Relaxed surfaces of Cs2TiP2O8 (Pnma)

Miller indices refer to the conventional cell with roughly a = 13.8 Å, b = 7.4 Å, c = 9.6 Å. A slab's termination, or an adsorbate's site, needn't be the most stable one. Unless it was free, the lattice is the bulk crystal's, which may come from another functional.

A (100) slab with H added as an adsorbate (8 Cs, 1 H, 32 O, 8 P and 4 Ti atoms, net moment 1 μB), relaxed in r2SCAN with the first 34 atoms held:
53
Lattice="7.2851 0 0 0 9.6218 0 0 0 28.4489" pbc="T T F"
O 3.729 6.275 7.045
O 7.199 6.275 7.045
O 5.464 0.767 7.428
Cs 5.464 3.994 7.5
Cs 1.821 0.969 7.741
O 1.821 7.588 8.144
P 0.347 6.922 8.295
P 3.295 6.922 8.295
O 4.087 8.151 8.77
O 6.841 8.151 8.77
Ti 5.464 9.541 8.843
O 0.474 5.953 9.496
O 3.168 5.953 9.496
O 4.104 0.923 9.934
O 6.824 0.923 9.934
O 0.47 3.238 9.985
O 3.173 3.238 9.985
Ti 1.821 4.698 10.235
P 3.989 2.207 10.777
P 6.939 2.207 10.777
O 5.464 2.884 10.758
Cs 1.821 8.642 11.602
Cs 5.464 6.138 11.741
O 1.821 5.099 11.827
O 0.089 1.94 12.174
O 3.554 1.94 12.174
O 3.731 7.682 13.775
O 7.196 7.682 13.775
O 5.464 4.523 14.122
Cs 1.821 3.484 14.207
Cs 5.464 0.98 14.347
O 1.821 6.737 15.191
P 0.346 7.414 15.172
P 3.296 7.414 15.172
Ti 5.474 4.934 15.715
O 4.137 6.403 15.955
O 6.841 6.353 15.962
O 0.421 8.682 16.047
O 3.19 8.682 16.03
O 6.73 3.543 16.397
O 3.066 1.641 16.581
O 4.057 3.914 16.654
Ti 1.811 0.138 17.051
O 0.312 1.431 17.442
P 3.791 2.646 17.489
O 5.25 1.96 17.684
P 6.731 2.663 17.679
Cs 5.409 8.584 18.12
Cs 1.765 5.447 18.347
O 3.151 2.9 18.798
O 2.187 9.102 18.762
O 6.952 3.447 18.914
H 2.089 0.157 19.445

A (100) slab with H added as an adsorbate (8 Cs, 1 H, 32 O, 8 P and 4 Ti atoms, net moment 1 μB), relaxed in r2SCAN with the first 34 atoms held:
53
Lattice="7.2851 0 0 0 9.6218 0 0 0 28.4489" pbc="T T F"
O 3.729 6.275 7.045
O 7.199 6.275 7.045
O 5.464 0.767 7.428
Cs 5.464 3.994 7.5
Cs 1.821 0.969 7.741
O 1.821 7.588 8.144
P 0.347 6.922 8.295
P 3.295 6.922 8.295
O 4.087 8.151 8.77
O 6.841 8.151 8.77
Ti 5.464 9.541 8.843
O 0.474 5.953 9.496
O 3.168 5.953 9.496
O 4.104 0.923 9.934
O 6.824 0.923 9.934
O 0.47 3.238 9.985
O 3.173 3.238 9.985
Ti 1.821 4.698 10.235
P 3.989 2.207 10.777
P 6.939 2.207 10.777
O 5.464 2.884 10.758
Cs 1.821 8.642 11.602
Cs 5.464 6.138 11.741
O 1.821 5.099 11.827
O 0.089 1.94 12.174
O 3.554 1.94 12.174
O 3.731 7.682 13.775
O 7.196 7.682 13.775
O 5.464 4.523 14.122
Cs 1.821 3.484 14.207
Cs 5.464 0.98 14.347
O 1.821 6.737 15.191
P 0.346 7.414 15.172
P 3.296 7.414 15.172
Ti 5.456 4.957 15.725
O 4.097 6.375 15.969
O 6.831 6.374 15.966
O 0.436 8.688 16.022
O 3.208 8.684 16.02
O 4.111 3.746 16.658
O 6.829 3.8 16.772
Ti 1.83 0.015 17.179
O 3.418 1.396 17.18
O 0.223 1.42 17.251
P 3.89 2.716 17.763
P 6.893 2.683 17.79
Cs 5.433 8.72 18.134
Cs 1.83 5.886 18.225
O 5.426 2.388 18.342
O 1.847 8.782 18.626
O 3.068 3.213 18.909
H 1.368 2.996 19.044
O 0.377 3.151 19.078

A (100) slab (8 Cs, 32 O, 8 P and 4 Ti atoms), relaxed in r2SCAN with the first 34 atoms held:
52
Lattice="7.2851 0 0 0 9.6218 0 0 0 28.4489" pbc="T T F"
O 3.729 6.275 7.045
O 7.199 6.275 7.045
O 5.464 0.767 7.428
Cs 5.464 3.994 7.5
Cs 1.821 0.969 7.741
O 1.821 7.588 8.144
P 0.347 6.922 8.295
P 3.295 6.922 8.295
O 4.087 8.151 8.77
O 6.841 8.151 8.77
Ti 5.464 9.541 8.843
O 0.474 5.953 9.496
O 3.168 5.953 9.496
O 4.104 0.923 9.934
O 6.824 0.923 9.934
O 0.47 3.238 9.985
O 3.173 3.238 9.985
Ti 1.821 4.698 10.235
P 3.989 2.207 10.777
P 6.939 2.207 10.777
O 5.464 2.884 10.758
Cs 1.821 8.642 11.602
Cs 5.464 6.138 11.741
O 1.821 5.099 11.827
O 0.089 1.94 12.174
O 3.554 1.94 12.174
O 3.731 7.682 13.775
O 7.196 7.682 13.775
O 5.464 4.523 14.122
Cs 1.821 3.484 14.207
Cs 5.464 0.98 14.347
O 1.821 6.737 15.191
P 0.346 7.414 15.172
P 3.296 7.414 15.172
Ti 5.467 4.925 15.714
O 4.117 6.39 15.966
O 6.82 6.378 15.963
O 0.456 8.696 16.021
O 3.176 8.701 16.01
O 6.799 3.64 16.434
O 4.107 3.704 16.477
Ti 1.817 0.082 17.104
O 3.181 1.487 17.112
O 0.424 1.457 17.226
P 3.963 2.699 17.645
P 6.912 2.697 17.659
O 5.436 2.032 17.805
Cs 5.435 8.652 18.208
Cs 1.82 5.625 18.453
O 1.863 8.861 18.52
O 3.502 3.304 18.905
O 0.038 3.377 18.899

A (100) slab (8 Cs, 32 O, 8 P and 4 Ti atoms), relaxed in HSE06+D4 with the first 34 atoms held:
52
Lattice="7.2851 0 0 0 9.6218 0 0 0 28.4489" pbc="T T F"
O 3.729 6.275 7.045
O 7.199 6.275 7.045
O 5.464 0.767 7.428
Cs 5.464 3.994 7.5
Cs 1.821 0.969 7.741
O 1.821 7.588 8.144
P 0.347 6.922 8.295
P 3.295 6.922 8.295
O 4.087 8.151 8.77
O 6.841 8.151 8.77
Ti 5.464 9.541 8.843
O 0.474 5.953 9.496
O 3.168 5.953 9.496
O 4.104 0.923 9.934
O 6.824 0.923 9.934
O 0.47 3.238 9.985
O 3.173 3.238 9.985
Ti 1.821 4.698 10.235
P 3.989 2.207 10.777
P 6.939 2.207 10.777
O 5.464 2.884 10.758
Cs 1.821 8.642 11.602
Cs 5.464 6.138 11.741
O 1.821 5.099 11.827
O 0.089 1.94 12.174
O 3.554 1.94 12.174
O 3.731 7.682 13.775
O 7.196 7.682 13.775
O 5.464 4.523 14.122
Cs 1.821 3.484 14.207
Cs 5.464 0.98 14.347
O 1.821 6.737 15.191
P 0.346 7.414 15.172
P 3.296 7.414 15.172
Ti 5.464 4.93 15.695
O 4.115 6.386 15.957
O 6.813 6.386 15.957
O 0.463 8.697 16.01
O 3.179 8.697 16.01
O 4.121 3.673 16.422
O 6.807 3.673 16.422
Ti 1.821 0.088 17.082
O 0.444 1.478 17.135
O 3.198 1.478 17.135
P 3.994 2.698 17.61
P 6.934 2.698 17.61
O 5.464 2.032 17.758
Cs 5.464 8.657 18.202
Cs 1.821 5.598 18.535
O 1.821 8.89 18.494
O 0.076 3.34 18.862
O 3.566 3.34 18.862

A (100) slab with H added as an adsorbate (8 Cs, 1 H, 32 O, 8 P and 4 Ti atoms, net moment 1 μB), relaxed in HSE06+D4 with the first 34 atoms held:
53
Lattice="7.2851 0 0 0 9.6218 0 0 0 28.4489" pbc="T T F"
O 3.729 6.275 7.045
O 7.199 6.275 7.045
O 5.464 0.767 7.428
Cs 5.464 3.994 7.5
Cs 1.821 0.969 7.741
O 1.821 7.588 8.144
P 0.347 6.922 8.295
P 3.295 6.922 8.295
O 4.087 8.151 8.77
O 6.841 8.151 8.77
Ti 5.464 9.541 8.843
O 0.474 5.953 9.496
O 3.168 5.953 9.496
O 4.104 0.923 9.934
O 6.824 0.923 9.934
O 0.47 3.238 9.985
O 3.173 3.238 9.985
Ti 1.821 4.698 10.235
P 3.989 2.207 10.777
P 6.939 2.207 10.777
O 5.464 2.884 10.758
Cs 1.821 8.642 11.602
Cs 5.464 6.138 11.741
O 1.821 5.099 11.827
O 0.089 1.94 12.174
O 3.554 1.94 12.174
O 3.731 7.682 13.775
O 7.196 7.682 13.775
O 5.464 4.523 14.122
Cs 1.821 3.484 14.207
Cs 5.464 0.98 14.347
O 1.821 6.737 15.191
P 0.346 7.414 15.172
P 3.296 7.414 15.172
Ti 5.474 4.94 15.696
O 4.14 6.405 15.947
O 6.837 6.356 15.955
O 0.424 8.679 16.042
O 3.19 8.679 16.025
O 6.728 3.552 16.369
O 3.068 1.652 16.559
O 4.066 3.917 16.631
Ti 1.813 0.15 17.022
O 0.312 1.439 17.394
P 3.804 2.65 17.457
O 5.257 1.962 17.642
P 6.731 2.663 17.637
Cs 5.403 8.584 18.118
Cs 1.769 5.412 18.411
O 2.184 9.121 18.732
O 3.175 2.901 18.769
O 6.953 3.438 18.874
H 2.096 0.167 19.419
